Relaxed structures: Fm-3m Ag(100) on P42/mnm RuO2(100)

10 cells of Ag(100) on 6 of RuO2(100), with [021] along [010]; the film is strained by +2.2% and −2.1% in the plane and +0.0% along its normal. The learned potential PET-MAD placed the film on the substrate, for up to three pairs of terminations. DFT then relaxed up to 6 Å on each side of the interface, with the rest of the substrate held and the rest of the film rigid, and the same atoms of each slab alone.

The interface (Ag60O72Ru36), relaxed in r2SCAN+rVV10:
168
Lattice="0 8.9371 0 -9.3307 0 0 0 0 38.4" pbc="T T F"
O -6.221 1.589 6.656
O -3.111 1.589 6.656
O -0.001 1.589 6.656
O -6.221 6.058 6.656
O -3.111 6.058 6.656
O -0.001 6.058 6.656
Ru -7.776 2.157 7.584
Ru -4.666 2.157 7.584
Ru -1.556 2.157 7.584
Ru -7.776 6.625 7.584
Ru -4.666 6.625 7.584
Ru -1.556 6.625 7.584
O -9.329 3.132 8.429
O -6.219 3.132 8.429
O -3.109 3.132 8.429
O -9.329 7.601 8.429
O -6.219 7.601 8.429
O -3.109 7.601 8.429
O -7.775 0.871 8.956
O -4.665 0.871 8.956
O -1.555 0.871 8.956
O -7.775 5.34 8.956
O -4.665 5.34 8.956
O -1.555 5.34 8.956
Ru -6.22 0.006 9.825
Ru -3.11 0.006 9.825
Ru 0 0.006 9.825
Ru -6.22 4.475 9.825
Ru -3.11 4.475 9.825
Ru 0 4.475 9.825
O -7.775 3.604 10.693
O -4.665 3.604 10.693
O -1.554 3.604 10.693
O -7.775 8.073 10.693
O -4.665 8.073 10.693
O -1.554 8.073 10.693
O -6.22 1.369 11.204
O -3.11 1.369 11.204
O 0.001 1.369 11.204
O -6.22 5.838 11.204
O -3.11 5.838 11.204
O 0.001 5.838 11.204
Ru -7.776 2.234 12.068
Ru -4.665 2.234 12.068
Ru -1.555 2.234 12.068
Ru -7.776 6.703 12.068
Ru -4.665 6.703 12.068
Ru -1.555 6.703 12.068
O -6.221 3.104 12.937
O -3.11 3.104 12.937
O 0 3.104 12.937
O -6.221 7.572 12.937
O -3.11 7.572 12.937
O 0 7.572 12.937
O -7.776 0.869 13.433
O -4.665 0.869 13.433
O -1.555 0.869 13.433
O -7.776 5.338 13.433
O -4.665 5.338 13.433
O -1.555 5.338 13.433
Ru -6.221 4.469 14.293
Ru -3.11 4.47 14.295
Ru 0 4.468 14.295
Ru -6.222 8.929 14.299
Ru -3.11 8.931 14.294
Ru 0.001 8.93 14.298
O -7.78 3.601 15.158
O -4.663 3.602 15.151
O -1.553 3.598 15.157
O -7.77 8.056 15.168
O -4.672 8.061 15.165
O -1.555 8.063 15.16
O -9.32 1.358 15.663
O -6.223 1.365 15.662
O -3.11 1.36 15.657
O -6.223 5.817 15.684
O -3.113 5.825 15.683
O -0.011 5.827 15.678
Ru -1.549 2.238 16.525
Ru -7.77 2.254 16.536
Ru -4.667 2.255 16.521
Ru -1.563 6.726 16.546
Ru -7.785 6.695 16.555
Ru -4.667 6.711 16.55
O -6.222 3.127 17.372
O -3.109 3.103 17.366
O -0.004 3.1 17.384
O -9.328 7.582 17.387
O -6.222 7.565 17.41
O -3.117 7.594 17.401
O -7.757 0.906 17.945
O -4.657 0.926 17.911
O -1.527 0.88 17.907
O -7.809 5.352 17.958
O -4.682 5.364 17.963
O -1.575 5.418 17.98
Ru -3.104 0.001 18.717
Ru -3.106 4.385 18.724
Ru -0.065 4.402 18.748
Ru -9.3 8.883 18.738
Ru -6.2 8.9 18.721
Ru -6.246 4.423 18.753
O -4.673 3.657 19.648
O -7.828 3.701 19.654
O -1.548 8.208 19.65
O -1.62 3.654 19.825
O -7.717 8.129 19.75
O -4.64 8.386 19.845
Ag -6.692 6.546 21.42
Ag -4.7 1.228 21.49
Ag -1.891 2.047 21.479
Ag -7.515 0.384 21.621
Ag -2.775 4.778 21.633
Ag -0.064 5.674 21.605
Ag -3.828 7.309 21.619
Ag -8.447 2.977 21.651
Ag -5.615 3.942 21.656
Ag -0.966 8.344 21.732
Ag -2.879 0.319 23.579
Ag -0.053 1.217 23.633
Ag -6.547 2.089 23.604
Ag -3.759 2.959 23.593
Ag -0.964 3.867 23.646
Ag -7.486 4.806 23.601
Ag -4.727 5.666 23.634
Ag -1.941 6.549 23.647
Ag -8.432 7.457 23.636
Ag -5.66 8.341 23.584
Ag -7.509 0.311 25.695
Ag -4.712 1.198 25.691
Ag -1.916 2.089 25.702
Ag -8.429 2.994 25.692
Ag -5.646 3.875 25.686
Ag -2.858 4.762 25.695
Ag -0.045 5.67 25.697
Ag -6.575 6.567 25.701
Ag -3.786 7.461 25.69
Ag -0.99 8.348 25.685
Ag -2.847 0.306 27.773
Ag -0.048 1.2 27.773
Ag -6.579 2.093 27.773
Ag -3.78 2.987 27.773
Ag -0.981 3.881 27.773
Ag -7.513 4.774 27.773
Ag -4.713 5.668 27.773
Ag -1.914 6.562 27.773
Ag -8.446 7.456 27.773
Ag -5.646 8.349 27.773
Ag -7.514 0.303 29.82
Ag -4.715 1.197 29.82
Ag -1.916 2.091 29.82
Ag -8.447 2.985 29.82
Ag -5.648 3.878 29.82
Ag -2.849 4.772 29.82
Ag -0.05 5.666 29.82
Ag -6.581 6.559 29.82
Ag -3.782 7.453 29.82
Ag -0.983 8.347 29.82
Ag -2.851 0.305 31.827
Ag -0.052 1.198 31.827
Ag -6.583 2.092 31.827
Ag -3.784 2.986 31.827
Ag -0.985 3.88 31.827
Ag -7.516 4.773 31.827
Ag -4.717 5.667 31.827
Ag -1.918 6.561 31.827
Ag -8.45 7.454 31.827
Ag -5.65 8.348 31.827

The strained slab of Fm-3m Ag(100) alone (Ag60), relaxed in r2SCAN+rVV10:
60
Lattice="0 8.9371 0 -9.3307 0 0 0 0 24" pbc="T T F"
Ag -7.523 0.308 6.925
Ag -4.723 1.202 6.925
Ag -1.924 2.095 6.925
Ag -8.456 2.989 6.925
Ag -5.657 3.883 6.925
Ag -2.857 4.777 6.925
Ag -0.058 5.67 6.925
Ag -6.59 6.564 6.925
Ag -3.79 7.458 6.925
Ag -0.991 8.351 6.925
Ag -2.855 0.307 8.932
Ag -0.056 1.201 8.932
Ag -6.588 2.094 8.932
Ag -3.789 2.988 8.932
Ag -0.989 3.882 8.932
Ag -7.521 4.776 8.932
Ag -4.722 5.669 8.932
Ag -1.922 6.563 8.932
Ag -8.454 7.457 8.932
Ag -5.655 8.35 8.932
Ag -7.521 0.307 10.98
Ag -4.721 1.2 10.98
Ag -1.922 2.094 10.98
Ag -8.454 2.988 10.98
Ag -5.654 3.882 10.98
Ag -2.855 4.775 10.98
Ag -0.056 5.669 10.98
Ag -6.587 6.563 10.98
Ag -3.788 7.456 10.98
Ag -0.989 8.35 10.98
Ag -2.854 0.307 13.02
Ag -0.055 1.201 13.02
Ag -6.586 2.094 13.02
Ag -3.787 2.988 13.02
Ag -0.988 3.882 13.02
Ag -7.519 4.776 13.02
Ag -4.72 5.669 13.02
Ag -1.921 6.563 13.02
Ag -8.453 7.457 13.02
Ag -5.653 8.35 13.02
Ag -7.521 0.304 15.068
Ag -4.722 1.198 15.068
Ag -1.923 2.092 15.068
Ag -8.454 2.986 15.068
Ag -5.655 3.879 15.068
Ag -2.856 4.773 15.068
Ag -0.057 5.667 15.068
Ag -6.588 6.561 15.068
Ag -3.789 7.454 15.068
Ag -0.99 8.348 15.068
Ag -2.858 0.306 17.075
Ag -0.059 1.2 17.075
Ag -6.59 2.093 17.075
Ag -3.791 2.987 17.075
Ag -0.992 3.881 17.075
Ag -7.523 4.774 17.075
Ag -4.724 5.668 17.075
Ag -1.925 6.562 17.075
Ag -8.457 7.456 17.075
Ag -5.657 8.349 17.075
